Relaxed point defects in GaAlB2O6 (R-3)

Each is one defect in a periodic cell, named by the atoms that it adds and removes. Nearby atoms may have rearranged, and its site needn't be the most stable one. Unless it was free, the lattice is the bulk crystal's, which may come from another functional.

One O vacancy (Al13B26Ga13O77), relaxed in r2SCANh:
129
Lattice="-2.2527 9.1042 4.6461 9.0108 -2.6012 4.6461 13.5162 13.006 4.6461" pbc="T T T"
O 0.908 1.301 1.136
B 2.284 1.282 1.159
O 2.97 2.468 1.181
Al 4.503 2.605 2.325
Al 6.761 6.498 2.328
B 2.219 3.907 3.445
O 1.552 5.097 3.436
O -0.738 6.634 3.434
O 5.877 -0.031 3.467
O 3.846 1.212 3.461
O 6.037 2.735 3.469
O 3.594 3.862 3.454
B 6.755 3.907 3.466
O 8.13 3.867 3.473
O 6.096 5.109 3.459
O 3.784 6.627 3.452
O 8.305 6.633 3.462
B 4.505 7.797 3.457
O 5.878 7.763 3.46
B 9.021 7.805 3.459
O 8.36 9.008 3.455
Ga 6.756 1.303 4.646
Ga 4.481 5.204 4.648
Ga 9.015 5.208 4.647
Ga 2.263 9.086 4.647
Ga 6.76 9.107 4.647
Ga 11.261 9.115 4.654
O 9.659 1.379 5.845
B 9.008 2.593 5.842
O 12.141 2.638 5.828
O 5.218 3.776 5.828
O 9.725 3.761 5.822
O 7.408 5.299 5.821
O 11.92 5.299 5.832
B 2.208 6.493 5.82
O 5.38 6.541 5.828
B 6.752 6.506 5.824
O 9.89 6.538 5.834
B 11.263 6.504 5.838
O 2.96 7.663 5.825
O 7.473 7.675 5.831
O 11.976 7.677 5.842
O 0.679 9.187 5.826
O 5.159 9.201 5.835
O 9.664 9.203 5.835
O 3.133 10.442 5.841
B 4.505 10.409 5.84
O 7.638 10.445 5.84
B 9.01 10.411 5.835
O 12.13 10.453 5.837
O 5.223 11.58 5.845
O 9.727 11.584 5.837
O 14.224 11.579 5.829
O 7.424 13.108 5.848
O 11.928 13.104 5.829
B 11.277 14.309 5.839
O 7.638 2.612 5.87
O 14.145 9.206 5.904
B 13.506 10.41 5.858
O 9.91 14.361 5.855
Al 15.781 11.673 6.946
Al 13.578 15.507 6.863
Al 6.749 3.919 6.963
Al 11.252 3.897 6.973
Al 4.49 7.802 6.959
Al 9.011 7.801 6.97
Al 13.511 7.808 6.989
Al 6.761 11.712 6.973
Al 11.266 11.713 6.97
Al 9.049 15.636 6.983
B 9.011 5.186 8.108
O 10.382 5.159 8.098
O 8.359 6.401 8.102
O 12.861 6.404 8.108
O 6.037 7.935 8.099
O 10.544 7.933 8.11
O 15.051 7.931 8.117
B 6.755 9.105 8.099
O 8.129 9.073 8.104
B 11.26 9.104 8.115
O 12.63 9.07 8.128
B 15.767 9.105 8.106
O 17.139 9.066 8.112
O 6.105 10.316 8.113
O 10.607 10.316 8.108
O 15.115 10.313 8.125
O 19.609 10.316 8.109
O 12.802 11.85 8.109
O 17.305 11.839 8.119
O 8.302 11.852 8.111
B 9.026 13.022 8.109
O 10.399 12.987 8.108
B 13.529 13.013 8.099
O 14.899 12.973 8.093
B 18.018 13.009 8.111
O 8.386 14.237 8.114
O 12.879 14.234 8.084
O 15.003 15.74 8.086
O 10.681 15.813 8.14
O 8.147 16.877 8.112
O 10.621 18.147 8.115
B 11.378 17.003 8.226
Ga 13.291 17.988 9.118
Ga 6.756 6.476 9.262
Ga 9.02 10.412 9.281
Ga 13.523 10.41 9.299
Ga 18.017 10.41 9.293
Ga 11.276 14.324 9.301
Ga 15.77 14.299 9.296
O 11.918 10.504 10.484
B 11.262 11.71 10.477
O 14.406 11.744 10.486
B 15.781 11.714 10.489
O 11.982 12.88 10.475
O 16.5 12.883 10.488
O 21.019 12.878 10.484
O 14.173 14.383 10.48
O 18.686 14.409 10.484
O 12.15 15.638 10.491
B 13.524 15.593 10.496
O 16.647 15.639 10.472
B 18.019 15.611 10.477
O 14.223 16.763 10.47
O 16.411 18.298 10.468
O 14.372 19.533 10.487
Al 15.755 16.919 11.598
O 17.296 17.04 12.746
B 18.006 18.212 12.746
O 19.38 18.181 12.738
